Relaxed crystal structures

NaBi (I41/amd), relaxed in r2SCAN:
{"group": "I4_1/amd", "origin": 1, "cell": {"a": 4.771, "c": 10.215}, "sites": [["Na", "4a", 0, 0, 0], ["Bi", "4b", 0, 0, 0.5]]}

Na11Bi9 (I4/m), relaxed in r2SCAN:
{"group": "I4/m", "cell": {"a": 10.821, "c": 9.714}, "sites": [["Na", "2a", 0, 0, 0], ["Na", "16i", 0.2081, 0.1036, 0.2602], ["Na", "4d", 0, 0.5, 0.25], ["Bi", "2b", 0, 0, 0.5], ["Bi", "8h", 0.2967, 0.9039, 0], ["Bi", "8h", 0.403, 0.1932, 0]]}

Na11Bi4 (Pm), relaxed in r2SCAN:
{"group": "Pm", "cell": {"a": 9.378, "b": 5.336, "c": 9.667, "beta": 87.91}, "sites": [["Bi", "1a", 0.3333, 0, 0.25], ["Bi", "1b", 0.8233, 0.5, 0.2616], ["Bi", "1a", 0.6935, 0, 0.7634], ["Bi", "1b", 0.1773, 0.5, 0.7774], ["Na", "1a", -0.0011, 0, 0.304], ["Na", "1b", 0.5001, 0.5, 0.1906], ["Na", "1a", 0.0284, 0, 0.738], ["Na", "1b", 0.5107, 0.5, 0.7313], ["Na", "1a", 0.3475, 0, 0.9066], ["Na", "1b", 0.852, 0.5, 0.5865], ["Na", "1b", 0.8469, 0.5, 0.9224], ["Na", "1a", 0.62, 0, 0.4389], ["Na", "1a", 0.696, 0, 0.0965], ["Na", "1b", 0.2441, 0.5, 0.4536], ["Na", "1b", 0.1526, 0.5, 0.1079]]}

Na5BaBi2 (I41/amd), relaxed in r2SCAN:
{"group": "I4_1/amd", "origin": 1, "cell": {"a": 7.816, "c": 16.102}, "sites": [["Na", "4a", 0, 0, 0], ["Ba", "4b", 0, 0, 0.5], ["Bi", "8e", 0, 0, 0.2642], ["Na", "16f", 0.2144, 0.25, 0.125]]}

Na2Bi (P-62c), relaxed in r2SCAN:
{"group": "P-62c", "cell": {"a": 9.115, "c": 7.307}, "sites": [["Bi", "2b", 0, 0, 0.25], ["Bi", "4f", "1/3", "2/3", 0.03], ["Na", "6g", 0.2907, 0, 0], ["Na", "6h", 0.6336, 0.01, 0.25]]}

Na5LiBi3 (Ama2), relaxed in r2SCAN:
{"group": "Ama2", "cell": {"a": 7.259, "b": 15.532, "c": 8.916}, "sites": [["Bi", "4b", 0.25, -0.0001, 0.015], ["Bi", "8c", 0.0306, 0.3378, 0.9925], ["Li", "4a", 0, 0, 0.2843], ["Na", "8c", 0.0001, 0.1434, 0.8544], ["Na", "4b", 0.25, 0.0071, 0.6186], ["Na", "4b", 0.25, 0.311, 0.6748], ["Na", "4b", 0.25, 0.1823, 0.1941]]}

Na3LiBi2 (P321), relaxed in r2SCAN:
{"group": "P321", "cell": {"a": 8.843, "c": 7.267}, "sites": [["Bi", "2c", 0, 0, 0.2128], ["Bi", "2d", "1/3", "2/3", 0.0252], ["Bi", "2d", "1/3", "2/3", 0.47], ["Li", "3e", 0.2943, 0, 0], ["Na", "3f", 0.2853, 0, 0.5], ["Na", "6g", 0.6299, 0.0125, 0.244]]}

Na5LiBi3 (C2), relaxed in r2SCAN:
{"group": "C2", "cell": {"a": 15.421, "b": 8.95, "c": 7.307, "beta": 89.95}, "sites": [["Bi", "4c", 0.0001, 0.9906, 0.2167], ["Bi", "4c", 0.3281, 0.0082, 0.0272], ["Bi", "4c", 0.3348, -0.005, 0.4678], ["Na", "2a", 0, 0.3014, 0], ["Li", "4c", 0.1466, 0.8552, 0.0001], ["Na", "2b", 0, 0.2756, 0.5], ["Na", "4c", 0.1434, 0.8535, 0.5002], ["Na", "4c", 0.0062, 0.6258, 0.2461], ["Na", "4c", 0.309, 0.6777, 0.2448], ["Na", "4c", 0.185, 0.1975, 0.2468]]}
